Relaxed structures from a DFT study of these cases:
- an O vacancy with added S near the interface of amorphous SiO2 on amorphous InGaZnO4 (model 2)
- an O vacancy near the interface of amorphous SiO2 on amorphous InGaZnO4 (model 2)

They can include metastable forms and reference structures, such as a clean host or a free molecule. Learned potentials proposed many of the starting structures, and made any amorphous part.

A periodic cell (Ga20In20O149SSi35Zn20), relaxed in HSE06:
245
Lattice="11 0 0 0 11 0 0 0 26.7144" pbc="T T T"
In 8.322 5.707 0.05
O 6.936 1.422 0.128
In 10.994 9.05 0.094
O 3.533 9.087 0.137
Zn 8.998 1.16 0.204
O 7.208 3.913 0.534
Zn 10.687 3.533 0.623
O 6.691 6.88 0.732
Zn 5.87 0.119 0.948
O 6.808 9.455 0.918
O 9.735 10.568 0.979
Ga 2.536 10.556 1.108
Zn 2.684 7.6 1.242
O 9.776 7.877 1.367
O 9.483 2.407 1.746
Zn 2.317 2.592 1.733
O 3.967 6.272 1.709
O 4.222 0.049 1.803
O 1.462 9.201 1.813
O 0.964 4.094 2.034
O 9.037 5.342 2.053
O 1.62 0.877 2.158
Zn 10.711 6.541 2.336
In 8.5 9.247 2.273
Zn 10.542 0.764 2.427
In 7.885 3.435 2.591
In 5.728 6.663 2.596
O 1.493 6.851 2.938
O 3.493 3.361 2.98
In 2.845 5.282 3.196
O 6.588 2.028 3.383
O 7.458 7.647 3.447
Ga 4.547 10.277 3.473
O 8.913 10.831 3.531
O 6.747 5.077 3.637
Ga 1.626 8.604 3.634
O 3.525 8.771 3.72
In 0.072 3.634 3.838
Ga 8.484 5.992 3.799
O 6.343 10.202 3.767
Zn 4.788 2.41 4.014
O 0.136 1.657 4.221
Zn 1.897 0.84 4.267
Ga 7.342 0.677 4.422
O 9.138 4.062 4.371
O 4.434 6.272 4.416
O 10.066 6.702 4.404
O 3.848 0.633 4.506
O 0.908 10.02 4.611
Zn 10.073 0.109 5.135
O 1.533 4.668 5.082
Zn 6.872 8.69 5.107
Ga 5.725 5.148 5.32
Ga 3.704 7.725 5.453
O 1.777 7.792 5.536
O 8.609 1.346 5.639
O 4.554 3.669 5.586
O 5.021 9.012 5.967
Ga 2.759 3.64 6.127
In 0.237 6.358 6.1
O 6.629 6.72 6.123
O 8.299 9.565 6.094
O 6.16 0.961 6.238
O 2.324 1.836 6.245
In 9.002 3.245 6.381
O 7.035 4.22 6.394
In 4.308 0.058 6.51
Ga 1.081 9.495 6.455
O 10.983 10.983 6.909
O 3.942 6.689 7.027
O 9.536 5.313 7.082
Zn 7.851 0.381 7.276
Zn 6.147 2.687 7.26
Ga 7.724 5.787 7.306
O 2.686 9.887 7.254
Ga 0.872 1.505 7.385
O 10.849 3.022 7.368
O 10.856 8.329 7.424
Zn 5.548 7.733 7.483
Ga 9.035 8.829 7.565
O 2.798 4.126 7.886
O 8.033 2.269 8.117
O 1.041 6.099 8.151
O 8.19 7.392 8.333
Ga 2.944 5.96 8.356
O 4.404 0.606 8.576
Zn 10.931 4.525 8.593
O 8.359 10.109 8.772
Zn 3.316 2.518 8.869
O 5.389 3.063 8.993
O 7.16 5.255 9.048
O 5.41 8.727 9.046
O 1.643 1.458 9.053
Ga 0.635 7.808 9.206
In 3.537 9.69 9.153
O 2.545 7.731 9.537
Ga 8.595 2.678 9.794
O 4.143 5.749 9.8
Ga 8.68 6.173 9.8
Ga 5.63 4.648 9.9
O 0.479 9.554 10.021
Zn 9.814 10.557 10.013
O 9.472 4.375 10.1
O 9.95 1.492 10.156
O 10.288 7.071 10.201
In 7.026 8.948 10.272
In 5.273 1.334 10.383
Ga 0.682 1.968 10.505
O 3.702 2.625 10.848
O 1.049 3.768 10.848
O 3.462 10.541 11.034
O 7.345 2.127 11.078
Ga 3.671 7.057 11.128
O 7.851 7.119 11.167
O 6.076 10.62 11.266
O 8.705 9.713 11.504
Ga 2.734 3.883 11.668
O 5.91 4.744 11.728
In 1.55 10.065 11.718
Zn 10.566 4.63 11.862
O 5.272 7.846 11.857
O 0.917 1.05 12.063
O 2.988 5.652 12.238
In 9.636 7.916 12.225
O 2.685 8.236 12.27
In 7.604 0.373 12.408
Zn 6.883 3.364 12.637
In 4.373 9.622 12.716
O 10.77 6.269 12.772
In 6.661 6.414 12.755
Zn 1.438 7.02 13.18
O 0.287 9.011 13.28
O 10.261 3.251 13.426
O 2.59 3.405 13.442
O 6.182 1.803 13.47
O 8.081 4.665 13.513
In 0.978 2.039 13.85
O 8.156 7.544 13.825
O 2.401 10.471 13.772
O 8.849 0.529 13.921
O 5.56 10.448 14.147
In 3.463 5.07 14.26
O 5.261 6.231 14.396
Si 9.187 3.939 14.468
Si 1.108 9.822 14.458
Si 5.613 0.95 14.733
O 0.123 0.02 14.968
O 2.208 6.517 15.064
O 4.179 1.515 15.239
Si 9.498 10.857 15.191
O 8.309 2.964 15.425
Si 8.15 8.016 15.371
O 9.065 9.332 15.458
O 1.661 2.364 15.695
Si 5.288 7.242 15.697
O 4.023 8.248 15.655
O 1.423 8.901 15.736
S 10.565 4.865 15.811
O 6.579 8.17 15.761
O 6.599 1.083 16.023
Si 3.174 2.386 16.126
O 3.879 3.969 16.142
Si 2.517 7.772 16.057
O 9.168 0.695 16.52
Si 7.981 1.783 16.481
O 8.671 7.016 16.504
O 5.097 6.209 16.93
Si 9.428 5.835 17.276
Si 4.679 4.727 17.401
O 2.492 7.524 17.639
O 3.167 1.984 17.677
O 5.969 3.895 17.803
O 7.943 2.336 17.995
O 8.339 4.955 18.068
O 0.753 0.842 18.45
O 10.447 6.44 18.362
Si 7.404 3.741 18.543
O 3.693 4.82 18.647
Si 2.036 1.817 18.81
Si 2.615 7.951 19.195
O 1.436 3.235 19.299
O 9.894 9.821 19.342
O 3.013 9.495 19.426
Si 10.875 0.109 19.611
Si 10.904 6.657 19.893
O 3.74 7.079 19.934
O 1.224 7.569 19.896
O 2.922 1.113 19.973
O 7.301 3.729 20.147
Si 3.858 5.491 20.119
O 9.946 1.199 20.391
Si 2.591 10.631 20.513
O 0.172 5.201 20.567
O 0.997 10.553 20.649
Si 1.316 4.053 20.69
O 5.313 5.282 20.708
O 9.811 7.538 20.698
Si 9.352 9.083 20.723
O 2.709 4.817 21.022
O 7.757 9.132 21.04
Si 6.49 4.421 21.366
Si 9.413 0.694 21.844
O 1.06 2.937 21.828
O 9.868 10.1 21.925
O 3.243 10.465 21.949
O 7.797 0.615 21.974
O 7.402 5.421 22.208
O 5.803 3.279 22.265
Si 7.286 10.082 22.294
O 5.7 9.929 22.366
O 10.051 1.654 22.963
Si 4.412 10.627 23.023
Si 0.497 2.346 23.211
O 4.823 1.135 23.392
O 9.645 5.031 23.415
O 8.751 7.418 23.379
Si 8.255 5.874 23.501
Si 5.259 2.657 23.626
O 7.882 9.776 23.778
O 1.385 1.265 24.043
O 3.915 3.395 24.197
O 0.514 3.549 24.268
O 0.94 6.064 24.305
Si 8.87 8.653 24.417
O 3.894 9.923 24.365
Si 10.786 4.949 24.524
O 6.419 2.824 24.753
O 3.232 7.37 24.812
O 7.519 5.598 24.88
O 10.318 9.114 24.871
Si 2.064 6.415 25.409
Si 4.01 8.681 25.375
O 5.592 8.345 25.463
Si 1.195 1.305 25.667
Si 3.439 3.556 25.728
O 8.165 8.142 25.815
O 2.754 4.999 25.931
O 10.21 4.95 26.058
O 10.771 1.861 26.184
O 2.353 2.409 26.271
O 1.534 10.851 26.269
Si 6.328 2.884 26.372
O 1.321 7.186 26.612
Si 6.741 8.233 26.559
O 4.733 3.185 26.672
